Relaxed surfaces of Ti8O13 (R-3)

Miller indices refer to the conventional cell with roughly a = 7.7 Å, c = 14.0 Å. A slab's termination, or an adsorbate's site, needn't be the most stable one. Unless it was free, the lattice is the bulk crystal's, which may come from another functional.

A (11-23) slab (78 O and 48 Ti atoms), relaxed in r2SCAN+U:
126
Lattice="13.0699 0 0 -4.7821 12.831 0 0 0 23.1509" pbc="T T F"
O -0.909 12.677 6.106
O 5.661 12.792 6.149
O 6.466 1.33 6.334
O 2.58 2.435 6.291
O -0.12 1.181 6.356
O 9.236 2.48 6.486
Ti 4.357 1.793 6.565
Ti 10.975 1.77 6.693
O -1.143 3.409 6.661
O 5.32 3.569 6.759
O 1.026 4.772 6.833
Ti 0.89 2.758 6.861
Ti 7.484 2.793 6.921
O 7.499 4.82 6.883
O 3.966 6.293 6.917
O 10.422 6.343 6.862
O -1.118 9.877 7.196
O 5.393 9.914 7.201
Ti -0.904 5.277 7.337
Ti 5.583 5.253 7.327
Ti 2.002 6.309 7.327
Ti 8.56 6.357 7.31
O -0.06 7.265 7.419
O 6.459 7.261 7.413
Ti -2.031 8.174 7.394
Ti 4.497 8.201 7.395
O 2.483 8.422 7.466
O 9.008 8.478 7.491
Ti 0.743 9.293 7.593
Ti 7.287 9.33 7.602
Ti -0.971 11.893 7.621
Ti 5.516 11.898 7.651
Ti 0.277 0.239 8.024
Ti 6.722 0.264 8.006
O 0.968 11.269 7.966
O 7.456 11.307 7.969
O -2.789 12.224 8.224
O 3.734 12.247 8.199
O 4.681 0.835 8.293
O 11.157 0.968 8.341
O 0.892 2.124 8.569
O 7.415 2.131 8.596
O 5.617 5.161 9.114
O -0.915 5.162 9.153
O 1.781 6.53 9.295
O 8.312 6.552 9.289
O 4.552 7.901 9.336
O -1.99 7.904 9.351
Ti -0.301 7.078 9.546
Ti 6.251 7.096 9.539
O 0.603 8.925 9.561
O 7.117 8.945 9.563
Ti 2.658 8.367 9.681
Ti 9.191 8.383 9.684
O 5.716 11.793 9.912
O -3.737 10.277 10.013
O 2.821 10.263 10.001
O -0.806 11.762 9.983
Ti 0.874 10.818 10.082
Ti 7.405 10.841 10.082
O -0.002 0.004 10.335
Ti -2.76 11.899 10.271
Ti 3.76 11.9 10.254
O 1.758 12.822 10.337
Ti 4.524 0.907 10.376
Ti 11.055 0.936 10.427
Ti 0.89 2.004 10.581
Ti 7.415 1.991 10.608
O 5.48 2.551 10.644
O 12.021 2.555 10.677
O 2.568 1.038 10.762
O 9.103 1.046 10.778
Ti 5.633 4.439 11.008
Ti -0.899 4.452 11.032
O 1.168 3.888 11.133
O 7.694 3.884 11.135
Ti 2.05 5.744 11.171
Ti 8.586 5.742 11.164
O 3.753 4.934 11.357
O 10.275 4.913 11.363
O -0.021 6.279 11.419
O 6.512 6.273 11.399
O 2.667 7.662 11.557
O 9.202 7.659 11.556
O 0.902 10.69 12.1
O 7.421 10.713 12.097
O 3.649 11.868 12.349
O -2.894 11.869 12.353
O 4.54 0.598 12.466
O 11.075 0.599 12.483
O 0.827 1.528 12.705
O 7.354 1.525 12.716
Ti 1.486 12.582 12.655
Ti 8.035 12.591 12.663
Ti 2.749 0.961 13.037
Ti 9.276 0.958 13.048
Ti 1.011 3.518 13.099
Ti 7.548 3.519 13.1
O -0.722 4.344 13.219
O 5.81 4.341 13.186
Ti 3.797 4.657 13.31
Ti 10.334 4.659 13.318
O 1.819 5.542 13.297
O 8.347 5.544 13.292
Ti -0.25 6.508 13.402
Ti 6.284 6.51 13.384
Ti 2.661 7.553 13.374
Ti 9.192 7.556 13.372
O 2.895 2.911 13.496
O 9.424 2.91 13.503
O -2.134 6.484 13.836
O 4.406 6.481 13.834
Ti 0.852 10.07 13.794
Ti 7.382 10.075 13.789
O 0.734 8.068 13.881
O 7.263 8.072 13.866
O 2.882 9.438 14.012
O 9.412 9.441 14.008
Ti -2.664 11.064 14.003
Ti 3.868 11.062 13.998
O -0.949 10.405 14.214
O 5.587 10.407 14.216
O 1.817 11.64 14.334
O 8.351 11.641 14.338
O 2.594 0.063 14.537
O 9.122 0.059 14.545

A (11-23) slab with OH added as an adsorbate (1 H, 79 O and 48 Ti atoms, net moment 1 μB), relaxed in r2SCAN+U with the first 42 atoms held:
128
Lattice="13.0699 0 0 -4.7821 12.831 0 0 0 23.1509" pbc="T T F"
O -0.909 12.677 6.106
O 5.661 12.792 6.149
O 6.466 1.33 6.334
O 2.58 2.435 6.291
O -0.12 1.181 6.356
O 9.236 2.48 6.486
Ti 4.357 1.793 6.565
Ti 10.975 1.77 6.693
O -1.143 3.409 6.661
O 5.32 3.569 6.759
O 1.026 4.772 6.833
Ti 0.89 2.758 6.861
Ti 7.484 2.793 6.921
O 7.499 4.82 6.883
O 3.966 6.293 6.917
O 10.422 6.343 6.862
O -1.118 9.877 7.196
O 5.393 9.914 7.201
Ti -0.904 5.277 7.337
Ti 5.583 5.253 7.327
Ti 2.002 6.309 7.327
Ti 8.56 6.357 7.31
O -0.06 7.265 7.419
O 6.459 7.261 7.413
Ti -2.031 8.174 7.394
Ti 4.497 8.201 7.395
O 2.483 8.422 7.466
O 9.008 8.478 7.491
Ti 0.743 9.293 7.593
Ti 7.287 9.33 7.602
Ti -0.971 11.893 7.621
Ti 5.516 11.898 7.651
Ti 0.277 0.239 8.024
Ti 6.722 0.264 8.006
O 0.968 11.269 7.966
O 7.456 11.307 7.969
O -2.789 12.224 8.224
O 3.734 12.247 8.199
O 4.681 0.835 8.293
O 11.157 0.968 8.341
O 0.892 2.124 8.569
O 7.415 2.131 8.596
O 5.62 5.161 9.113
O -0.915 5.162 9.152
O 1.78 6.529 9.293
O 8.311 6.557 9.288
O 4.554 7.902 9.336
O -1.993 7.905 9.351
Ti -0.301 7.079 9.545
Ti 6.253 7.096 9.54
O 0.603 8.924 9.56
O 7.116 8.951 9.564
Ti 2.66 8.364 9.68
Ti 9.19 8.389 9.681
O 5.716 11.788 9.899
O -3.739 10.284 10.035
O 2.825 10.261 9.99
O -0.809 11.762 10.004
Ti 0.874 10.818 10.079
Ti 7.413 10.854 10.068
Ti 3.762 11.895 10.247
O 13.062 0.009 10.329
Ti -2.769 11.907 10.324
O 1.761 12.819 10.336
Ti 4.521 0.903 10.374
Ti 11.062 0.929 10.424
Ti 0.875 2.004 10.574
Ti 7.419 1.986 10.609
O 5.484 2.541 10.646
O 12.013 2.556 10.675
O 2.551 1.044 10.752
O 9.112 1.042 10.779
Ti 5.638 4.43 11.003
Ti -0.903 4.458 11.031
O 1.16 3.887 11.118
O 7.7 3.88 11.13
Ti 2.056 5.736 11.163
Ti 8.585 5.746 11.166
O 3.755 4.919 11.34
O 10.274 4.92 11.358
O -0.018 6.278 11.415
O 6.508 6.266 11.398
O 2.68 7.649 11.55
O 9.189 7.667 11.55
O 0.944 10.679 12.088
O 7.403 10.791 12.086
O 3.662 11.866 12.339
O 4.538 0.567 12.451
O 11.112 0.57 12.466
O -3.007 11.973 12.454
Ti 1.496 12.574 12.646
O 0.751 1.514 12.734
O 7.37 1.516 12.716
Ti 8.103 12.615 12.692
Ti 2.744 0.892 13.027
Ti 9.303 0.952 13.032
Ti 1.011 3.518 13.084
Ti 7.559 3.509 13.093
O 5.817 4.322 13.178
O -0.726 4.356 13.216
Ti 3.799 4.621 13.293
Ti 10.33 4.676 13.315
O 1.827 5.523 13.282
O 8.348 5.552 13.29
Ti -0.255 6.507 13.397
Ti 6.282 6.49 13.381
Ti 2.678 7.525 13.367
Ti 9.18 7.611 13.366
O 2.869 2.899 13.455
O 9.442 2.911 13.483
Ti 7.339 10.072 13.75
O 4.411 6.449 13.831
O -2.146 6.511 13.814
O 7.238 8.085 13.83
Ti 0.916 10.034 13.776
O 0.763 8.038 13.877
O 9.314 9.547 13.929
O 2.903 9.416 13.996
Ti 3.861 11.065 13.989
O -0.875 10.337 14.192
O 5.561 10.357 14.194
Ti -2.557 11.004 14.345
O 1.85 11.626 14.327
O 8.036 11.834 14.276
O 9.153 0.053 14.527
O 2.683 0.109 14.569
O -2.899 10.928 16.142
H -2.843 11.769 16.602

A (11-23) slab with OH added as an adsorbate (1 H, 79 O and 48 Ti atoms, net moment 1 μB), relaxed in r2SCAN+U with the first 42 atoms held:
128
Lattice="13.0699 0 0 -4.7821 12.831 0 0 0 23.1509" pbc="T T F"
O -0.909 12.677 6.106
O 5.661 12.792 6.149
O 6.466 1.33 6.334
O 2.58 2.435 6.291
O -0.12 1.181 6.356
O 9.236 2.48 6.486
Ti 4.357 1.793 6.565
Ti 10.975 1.77 6.693
O -1.143 3.409 6.661
O 5.32 3.569 6.759
O 1.026 4.772 6.833
Ti 0.89 2.758 6.861
Ti 7.484 2.793 6.921
O 7.499 4.82 6.883
O 3.966 6.293 6.917
O 10.422 6.343 6.862
O -1.118 9.877 7.196
O 5.393 9.914 7.201
Ti -0.904 5.277 7.337
Ti 5.583 5.253 7.327
Ti 2.002 6.309 7.327
Ti 8.56 6.357 7.31
O -0.06 7.265 7.419
O 6.459 7.261 7.413
Ti -2.031 8.174 7.394
Ti 4.497 8.201 7.395
O 2.483 8.422 7.466
O 9.008 8.478 7.491
Ti 0.743 9.293 7.593
Ti 7.287 9.33 7.602
Ti -0.971 11.893 7.621
Ti 5.516 11.898 7.651
Ti 0.277 0.239 8.024
Ti 6.722 0.264 8.006
O 0.968 11.269 7.966
O 7.456 11.307 7.969
O -2.789 12.224 8.224
O 3.734 12.247 8.199
O 4.681 0.835 8.293
O 11.157 0.968 8.341
O 0.892 2.124 8.569
O 7.415 2.131 8.596
O 5.609 5.164 9.116
O -0.91 5.186 9.154
O 1.778 6.534 9.296
O 8.288 6.495 9.299
O -2.019 7.936 9.347
O 4.586 7.937 9.345
Ti 6.267 7.075 9.542
Ti -0.285 7.087 9.556
O 0.603 8.923 9.563
O 7.242 8.924 9.555
Ti 2.67 8.356 9.687
Ti 9.214 8.304 9.763
O 5.737 11.776 9.902
O 2.814 10.262 9.979
O -0.89 11.695 10.015
O -3.657 10.323 10.082
Ti 0.887 10.811 10.096
Ti 7.451 10.854 10.087
Ti 3.775 11.891 10.251
O -4.711 12.816 10.265
O 1.738 12.808 10.323
Ti 4.528 0.927 10.364
Ti 11.053 0.926 10.435
Ti -2.74 11.882 10.367
Ti 0.898 2.017 10.562
Ti 7.421 1.985 10.61
O 5.486 2.55 10.63
O 9.103 1.024 10.748
O 2.584 1.054 10.679
O 12.028 2.547 10.657
Ti -0.9 4.442 11.032
Ti 5.639 4.435 11.015
O 1.168 3.896 11.116
O 7.696 3.868 11.146
Ti 2.056 5.743 11.175
Ti 8.585 5.73 11.19
O 3.757 4.935 11.344
O 10.278 4.912 11.369
O -0.028 6.279 11.419
O 6.512 6.269 11.415
O 2.674 7.658 11.557
O 9.186 7.652 11.596
O 0.904 10.677 12.097
O 7.355 10.698 12.071
O 3.649 11.848 12.336
O -2.888 11.953 12.279
O 4.556 0.583 12.433
O 11.062 0.601 12.458
O 0.827 1.541 12.658
O 7.359 1.505 12.702
Ti 1.501 12.572 12.656
Ti 8.147 12.582 12.68
Ti 2.752 0.906 12.991
Ti 9.317 0.915 13.036
Ti 1.028 3.512 13.082
Ti 7.558 3.488 13.109
O -0.716 4.334 13.208
O 5.816 4.319 13.184
Ti 3.804 4.63 13.299
Ti 10.333 4.632 13.326
O 1.826 5.53 13.289
O 8.35 5.511 13.314
Ti -0.253 6.485 13.408
Ti 6.292 6.48 13.407
Ti 2.669 7.529 13.38
Ti 9.203 7.549 13.431
O 2.898 2.906 13.463
O 9.429 2.891 13.508
Ti 7.37 10.037 13.736
O 4.412 6.456 13.837
Ti 0.894 10.039 13.795
O -2.135 6.46 13.856
O 0.745 8.032 13.876
O 7.274 8.027 13.911
O 9.373 9.473 13.857
O 2.865 9.413 14.027
Ti 3.884 11.038 13.991
O 5.551 10.31 14.169
O -0.891 10.333 14.272
O 1.829 11.623 14.326
O 8.157 11.669 14.303
Ti -2.593 10.955 14.414
O 9.162 0.003 14.538
O 2.601 0.068 14.493
O -2.908 10.824 16.196
H -3.658 11.339 16.513

A (11-23) slab with OH added as an adsorbate (1 H, 79 O and 48 Ti atoms, net moment 1 μB), relaxed in r2SCAN+U with the first 42 atoms held:
128
Lattice="13.0699 0 0 -4.7821 12.831 0 0 0 23.1509" pbc="T T F"
O -0.909 12.677 6.106
O 5.661 12.792 6.149
O 6.466 1.33 6.334
O 2.58 2.435 6.291
O -0.12 1.181 6.356
O 9.236 2.48 6.486
Ti 4.357 1.793 6.565
Ti 10.975 1.77 6.693
O -1.143 3.409 6.661
O 5.32 3.569 6.759
O 1.026 4.772 6.833
Ti 0.89 2.758 6.861
Ti 7.484 2.793 6.921
O 7.499 4.82 6.883
O 3.966 6.293 6.917
O 10.422 6.343 6.862
O -1.118 9.877 7.196
O 5.393 9.914 7.201
Ti -0.904 5.277 7.337
Ti 5.583 5.253 7.327
Ti 2.002 6.309 7.327
Ti 8.56 6.357 7.31
O -0.06 7.265 7.419
O 6.459 7.261 7.413
Ti -2.031 8.174 7.394
Ti 4.497 8.201 7.395
O 2.483 8.422 7.466
O 9.008 8.478 7.491
Ti 0.743 9.293 7.593
Ti 7.287 9.33 7.602
Ti -0.971 11.893 7.621
Ti 5.516 11.898 7.651
Ti 0.277 0.239 8.024
Ti 6.722 0.264 8.006
O 0.968 11.269 7.966
O 7.456 11.307 7.969
O -2.789 12.224 8.224
O 3.734 12.247 8.199
O 4.681 0.835 8.293
O 11.157 0.968 8.341
O 0.892 2.124 8.569
O 7.415 2.131 8.596
O 5.617 5.166 9.113
O -0.912 5.16 9.152
O 1.78 6.531 9.292
O 8.309 6.558 9.29
O -2.002 7.886 9.35
O 4.553 7.904 9.338
Ti -0.299 7.078 9.537
Ti 6.252 7.1 9.538
O 0.6 8.922 9.561
O 7.122 8.951 9.557
Ti 2.659 8.366 9.681
Ti 9.19 8.395 9.689
O 5.712 11.792 9.892
O 2.823 10.261 9.994
O -0.804 11.76 9.997
O -3.744 10.277 10.052
Ti 0.876 10.818 10.081
Ti 7.404 10.858 10.079
Ti 3.763 11.896 10.241
O -0.004 0.009 10.343
Ti -2.754 11.9 10.332
O 1.761 12.821 10.332
Ti 4.52 0.907 10.369
Ti 11.053 0.938 10.437
Ti 0.887 2.01 10.579
Ti 7.416 1.983 10.607
O 5.485 2.55 10.636
O 2.563 1.044 10.734
O 12.023 2.564 10.685
O 9.106 1.045 10.761
Ti 5.633 4.432 10.997
Ti -0.899 4.455 11.03
O 1.162 3.901 11.132
O 7.702 3.881 11.128
Ti 2.059 5.747 11.166
Ti 8.576 5.725 11.155
O 3.758 4.935 11.338
O 10.278 4.924 11.358
O -0.025 6.298 11.409
O 6.511 6.272 11.397
O 2.678 7.662 11.557
O 9.2 7.657 11.563
O 0.933 10.68 12.095
O 7.323 10.697 12.074
O 3.665 11.866 12.338
O 4.548 0.597 12.45
O 11.063 0.603 12.472
O -2.884 11.955 12.459
Ti 1.488 12.588 12.641
O 0.806 1.543 12.709
O 7.361 1.52 12.711
Ti 8.148 12.58 12.688
Ti 2.74 0.89 13.023
Ti 9.325 0.913 13.025
Ti 1.015 3.521 13.095
Ti 7.55 3.488 13.087
O 5.82 4.333 13.173
O -0.729 4.4 13.223
Ti 3.791 4.633 13.293
Ti 10.312 4.641 13.304
O 1.831 5.544 13.287
O 8.361 5.565 13.272
Ti -0.256 6.514 13.371
Ti 6.292 6.46 13.382
Ti 2.674 7.531 13.374
Ti 9.264 7.658 13.35
O 2.88 2.927 13.473
O 9.434 2.922 13.495
Ti 7.293 10.043 13.728
O 4.427 6.463 13.832
O -2.212 6.563 13.773
O 7.37 8.009 13.822
O 9.519 9.383 13.757
Ti 0.924 10.046 13.785
O 0.733 8.039 13.861
O 2.866 9.408 14.046
Ti 3.849 11.063 13.988
O 5.529 10.266 14.165
O -0.846 10.381 14.268
Ti -2.519 11.056 14.34
O 1.858 11.639 14.319
O 8.132 11.599 14.301
O 4.402 12.829 14.534
O 2.678 0.119 14.586
O -2.923 10.817 16.105
H -3.551 11.425 16.506

A (11-23) slab with OH added as an adsorbate (1 H, 79 O and 48 Ti atoms, net moment 1 μB), relaxed in r2SCAN+U with the first 42 atoms held:
128
Lattice="13.0699 0 0 -4.7821 12.831 0 0 0 23.1509" pbc="T T F"
O -0.909 12.677 6.106
O 5.661 12.792 6.149
O 6.466 1.33 6.334
O 2.58 2.435 6.291
O -0.12 1.181 6.356
O 9.236 2.48 6.486
Ti 4.357 1.793 6.565
Ti 10.975 1.77 6.693
O -1.143 3.409 6.661
O 5.32 3.569 6.759
O 1.026 4.772 6.833
Ti 0.89 2.758 6.861
Ti 7.484 2.793 6.921
O 7.499 4.82 6.883
O 3.966 6.293 6.917
O 10.422 6.343 6.862
O -1.118 9.877 7.196
O 5.393 9.914 7.201
Ti -0.904 5.277 7.337
Ti 5.583 5.253 7.327
Ti 2.002 6.309 7.327
Ti 8.56 6.357 7.31
O -0.06 7.265 7.419
O 6.459 7.261 7.413
Ti -2.031 8.174 7.394
Ti 4.497 8.201 7.395
O 2.483 8.422 7.466
O 9.008 8.478 7.491
Ti 0.743 9.293 7.593
Ti 7.287 9.33 7.602
Ti -0.971 11.893 7.621
Ti 5.516 11.898 7.651
Ti 0.277 0.239 8.024
Ti 6.722 0.264 8.006
O 0.968 11.269 7.966
O 7.456 11.307 7.969
O -2.789 12.224 8.224
O 3.734 12.247 8.199
O 4.681 0.835 8.293
O 11.157 0.968 8.341
O 0.892 2.124 8.569
O 7.415 2.131 8.596
O 5.62 5.164 9.113
O -0.914 5.163 9.153
O 1.78 6.53 9.293
O 8.313 6.558 9.288
O -2 7.894 9.349
O 4.555 7.903 9.337
Ti -0.299 7.08 9.54
Ti 6.254 7.099 9.538
O 0.601 8.924 9.559
O 7.123 8.95 9.559
Ti 2.66 8.366 9.679
Ti 9.19 8.395 9.686
O 5.713 11.789 9.89
O 2.824 10.259 9.993
O -0.803 11.759 9.999
O -3.742 10.277 10.052
Ti 0.876 10.818 10.082
Ti 7.407 10.857 10.08
Ti 3.764 11.894 10.242
O -0.003 0.007 10.343
Ti -2.753 11.9 10.332
O 1.762 12.818 10.337
Ti 4.522 0.906 10.37
Ti 11.055 0.934 10.438
Ti 0.889 2.006 10.579
Ti 7.416 1.98 10.607
O 5.486 2.548 10.638
O 2.566 1.045 10.73
O 12.023 2.562 10.683
O 9.106 1.04 10.762
Ti 5.636 4.43 10.997
Ti -0.898 4.45 11.026
O 1.162 3.896 11.133
O 7.702 3.877 11.123
Ti 2.059 5.742 11.163
Ti 8.577 5.722 11.154
O 3.761 4.934 11.34
O 10.279 4.922 11.363
O -0.016 6.291 11.41
O 6.514 6.271 11.397
O 2.676 7.66 11.555
O 9.2 7.651 11.556
O 0.933 10.682 12.097
O 7.324 10.7 12.073
O 3.669 11.862 12.336
O 4.552 0.596 12.451
O 11.066 0.601 12.471
O -2.88 11.96 12.46
Ti 1.492 12.588 12.644
O 0.81 1.544 12.709
O 7.363 1.515 12.711
Ti 8.153 12.578 12.693
Ti 2.745 0.892 13.024
Ti 9.328 0.916 13.023
Ti 1.023 3.526 13.098
Ti 7.553 3.487 13.085
O 5.825 4.333 13.174
O -0.724 4.409 13.235
Ti 3.803 4.637 13.294
Ti 10.316 4.643 13.308
O 1.834 5.546 13.286
O 8.359 5.554 13.269
Ti 9.279 7.668 13.343
Ti -0.25 6.512 13.375
Ti 6.307 6.459 13.384
Ti 2.675 7.534 13.369
O 2.884 2.933 13.472
O 9.437 2.92 13.491
O 9.542 9.393 13.722
Ti 7.3 10.04 13.725
O 4.439 6.474 13.821
O -2.215 6.57 13.767
O 7.388 8.012 13.83
Ti 0.93 10.048 13.787
O 0.736 8.043 13.858
O 2.875 9.412 14.033
Ti 3.857 11.068 13.988
O 5.538 10.268 14.168
O -0.835 10.393 14.282
Ti -2.511 11.059 14.342
O 1.87 11.64 14.321
O 8.142 11.595 14.309
O 9.186 0.003 14.536
O 2.684 0.125 14.588
O -2.942 10.798 16.099
H -3.677 11.321 16.433

A (11-23) slab with O added as an adsorbate (79 O and 48 Ti atoms), relaxed in r2SCAN+U with the first 42 atoms held:
127
Lattice="13.0699 0 0 -4.7821 12.831 0 0 0 23.1509" pbc="T T F"
O -0.909 12.677 6.106
O 5.661 12.792 6.149
O 6.466 1.33 6.334
O 2.58 2.435 6.291
O -0.12 1.181 6.356
O 9.236 2.48 6.486
Ti 4.357 1.793 6.565
Ti 10.975 1.77 6.693
O -1.143 3.409 6.661
O 5.32 3.569 6.759
O 1.026 4.772 6.833
Ti 0.89 2.758 6.861
Ti 7.484 2.793 6.921
O 7.499 4.82 6.883
O 3.966 6.293 6.917
O 10.422 6.343 6.862
O -1.118 9.877 7.196
O 5.393 9.914 7.201
Ti -0.904 5.277 7.337
Ti 5.583 5.253 7.327
Ti 2.002 6.309 7.327
Ti 8.56 6.357 7.31
O -0.06 7.265 7.419
O 6.459 7.261 7.413
Ti -2.031 8.174 7.394
Ti 4.497 8.201 7.395
O 2.483 8.422 7.466
O 9.008 8.478 7.491
Ti 0.743 9.293 7.593
Ti 7.287 9.33 7.602
Ti -0.971 11.893 7.621
Ti 5.516 11.898 7.651
Ti 0.277 0.239 8.024
Ti 6.722 0.264 8.006
O 0.968 11.269 7.966
O 7.456 11.307 7.969
O -2.789 12.224 8.224
O 3.734 12.247 8.199
O 4.681 0.835 8.293
O 11.157 0.968 8.341
O 0.892 2.124 8.569
O 7.415 2.131 8.596
O 5.62 5.156 9.112
O -0.912 5.16 9.152
O 1.783 6.533 9.298
O 8.311 6.553 9.291
O -2.003 7.885 9.348
O 4.554 7.901 9.338
Ti -0.299 7.078 9.542
Ti 6.252 7.094 9.54
O 0.597 8.923 9.56
O 7.122 8.946 9.559
Ti 2.656 8.362 9.683
Ti 9.191 8.391 9.699
O 5.717 11.781 9.899
O -3.737 10.275 10.028
O 2.817 10.259 9.997
O -0.801 11.759 9.98
Ti 0.874 10.82 10.081
Ti 7.418 10.853 10.075
Ti 3.773 11.882 10.247
O 13.054 0.01 10.34
Ti -2.765 11.923 10.313
Ti 4.517 0.887 10.368
Ti 11.064 0.934 10.443
O 1.762 12.802 10.376
Ti 0.902 2.013 10.58
Ti 7.408 1.962 10.601
O 2.575 1.074 10.656
O 5.485 2.525 10.653
O 12.018 2.558 10.69
O 9.101 1.031 10.785
Ti -0.894 4.449 11.027
Ti 5.626 4.418 10.998
O 1.16 3.904 11.144
O 7.698 3.855 11.113
Ti 8.577 5.707 11.152
Ti 2.059 5.755 11.183
O 3.757 4.934 11.341
O 10.272 4.9 11.361
O 6.512 6.245 11.392
O -0.026 6.293 11.413
O 9.205 7.636 11.574
O 2.678 7.681 11.575
O 7.399 10.676 12.078
O 0.889 10.771 12.095
O 3.688 11.836 12.335
O -2.898 12.031 12.35
O 4.562 0.547 12.477
O 11.069 0.557 12.482
Ti 1.467 12.617 12.632
O 7.312 1.444 12.716
O 0.797 1.544 12.713
Ti 8.2 12.557 12.677
Ti 9.34 0.859 13.018
Ti 2.687 0.803 13.074
Ti 1.035 3.517 13.11
Ti 7.542 3.462 13.069
O 5.815 4.311 13.168
O -0.724 4.396 13.233
Ti 3.786 4.63 13.303
Ti 10.32 4.597 13.301
O 8.36 5.506 13.262
O 1.828 5.572 13.297
Ti 6.279 6.433 13.382
Ti -0.259 6.503 13.38
Ti 2.665 7.577 13.392
Ti 9.258 7.596 13.367
O 2.877 2.948 13.486
O 9.408 2.874 13.463
Ti 7.406 9.995 13.718
O -2.226 6.522 13.776
O 4.422 6.475 13.824
O 7.36 7.958 13.813
O 0.71 8.067 13.807
O 9.464 9.314 13.837
Ti 0.803 10.065 13.805
Ti 3.946 11.006 13.981
O 2.816 9.497 14.127
O 5.577 10.232 14.101
O 1.689 11.815 14.218
O -0.824 10.374 14.34
O 8.232 11.549 14.311
O 4.396 12.781 14.542
O 2.587 0.119 14.641
Ti -2.675 10.989 14.704
O -2.883 10.637 16.269

A (11-23) slab with O added as an adsorbate (79 O and 48 Ti atoms, net moment 2 μB), relaxed in r2SCAN+U with the first 42 atoms held:
127
Lattice="13.0699 0 0 -4.7821 12.831 0 0 0 23.1509" pbc="T T F"
O -0.909 12.677 6.106
O 5.661 12.792 6.149
O 6.466 1.33 6.334
O 2.58 2.435 6.291
O -0.12 1.181 6.356
O 9.236 2.48 6.486
Ti 4.357 1.793 6.565
Ti 10.975 1.77 6.693
O -1.143 3.409 6.661
O 5.32 3.569 6.759
O 1.026 4.772 6.833
Ti 0.89 2.758 6.861
Ti 7.484 2.793 6.921
O 7.499 4.82 6.883
O 3.966 6.293 6.917
O 10.422 6.343 6.862
O -1.118 9.877 7.196
O 5.393 9.914 7.201
Ti -0.904 5.277 7.337
Ti 5.583 5.253 7.327
Ti 2.002 6.309 7.327
Ti 8.56 6.357 7.31
O -0.06 7.265 7.419
O 6.459 7.261 7.413
Ti -2.031 8.174 7.394
Ti 4.497 8.201 7.395
O 2.483 8.422 7.466
O 9.008 8.478 7.491
Ti 0.743 9.293 7.593
Ti 7.287 9.33 7.602
Ti -0.971 11.893 7.621
Ti 5.516 11.898 7.651
Ti 0.277 0.239 8.024
Ti 6.722 0.264 8.006
O 0.968 11.269 7.966
O 7.456 11.307 7.969
O -2.789 12.224 8.224
O 3.734 12.247 8.199
O 4.681 0.835 8.293
O 11.157 0.968 8.341
O 0.892 2.124 8.569
O 7.415 2.131 8.596
O 5.619 5.163 9.113
O -0.91 5.158 9.154
O 1.782 6.526 9.292
O 8.315 6.563 9.296
O -2.001 7.886 9.349
O 4.557 7.905 9.337
Ti -0.296 7.077 9.542
Ti 6.253 7.098 9.539
O 0.601 8.921 9.56
O 7.123 8.95 9.562
Ti 2.659 8.366 9.682
Ti 9.196 8.399 9.695
O 5.715 11.779 9.897
O -3.741 10.285 10.033
O 2.818 10.257 9.996
O -0.81 11.767 9.995
Ti 0.863 10.815 10.106
Ti 7.411 10.855 10.073
Ti 3.76 11.888 10.243
O 13.054 0.012 10.312
Ti -2.777 11.936 10.299
O 1.764 12.814 10.344
Ti 4.52 0.9 10.374
Ti 11.071 0.922 10.43
Ti 0.873 2.006 10.577
Ti 7.428 1.972 10.612
O 5.498 2.537 10.644
O 2.553 1.075 10.702
O 12.005 2.565 10.682
O 9.122 1.035 10.779
Ti 5.642 4.418 10.994
Ti -0.904 4.459 11.031
O 1.15 3.891 11.136
O 7.714 3.877 11.128
Ti 2.065 5.729 11.162
Ti 8.575 5.738 11.165
O 3.761 4.909 11.34
O 10.277 4.94 11.369
O -0.014 6.287 11.411
O 6.511 6.265 11.397
O 2.693 7.64 11.546
O 9.207 7.679 11.58
O 0.906 10.688 12.111
O 7.4 10.759 12.094
O 3.685 11.85 12.331
O -3.048 12.042 12.353
O 11.141 0.536 12.464
O 4.535 0.577 12.452
O 7.387 1.504 12.719
Ti 1.486 12.571 12.651
Ti 8.188 12.563 12.693
O 0.736 1.522 12.757
Ti 2.732 0.864 13.044
Ti 9.349 0.918 13.018
Ti 1.009 3.516 13.101
Ti 7.558 3.477 13.085
O 5.828 4.316 13.17
O -0.731 4.407 13.24
Ti 3.797 4.609 13.293
Ti 10.317 4.656 13.315
O 1.837 5.523 13.278
O 8.356 5.568 13.283
Ti -0.25 6.518 13.385
Ti 6.292 6.45 13.38
Ti 2.692 7.518 13.365
Ti 9.255 7.669 13.373
O 2.857 2.909 13.463
O 9.457 2.912 13.469
O 4.431 6.436 13.83
O -2.221 6.575 13.774
O 7.336 8.031 13.777
Ti 0.893 10.038 13.827
Ti 7.32 10.054 13.76
O 0.773 8.025 13.865
O 9.454 9.384 13.872
O 2.952 9.387 13.996
Ti 3.834 11.054 13.98
O 5.6 10.316 14.191
O 1.916 11.629 14.324
O 8.171 11.701 14.285
O -0.753 10.353 14.391
O 9.212 0.026 14.513
O 2.67 0.108 14.577
Ti -2.563 10.981 14.691
O -2.868 10.71 16.255
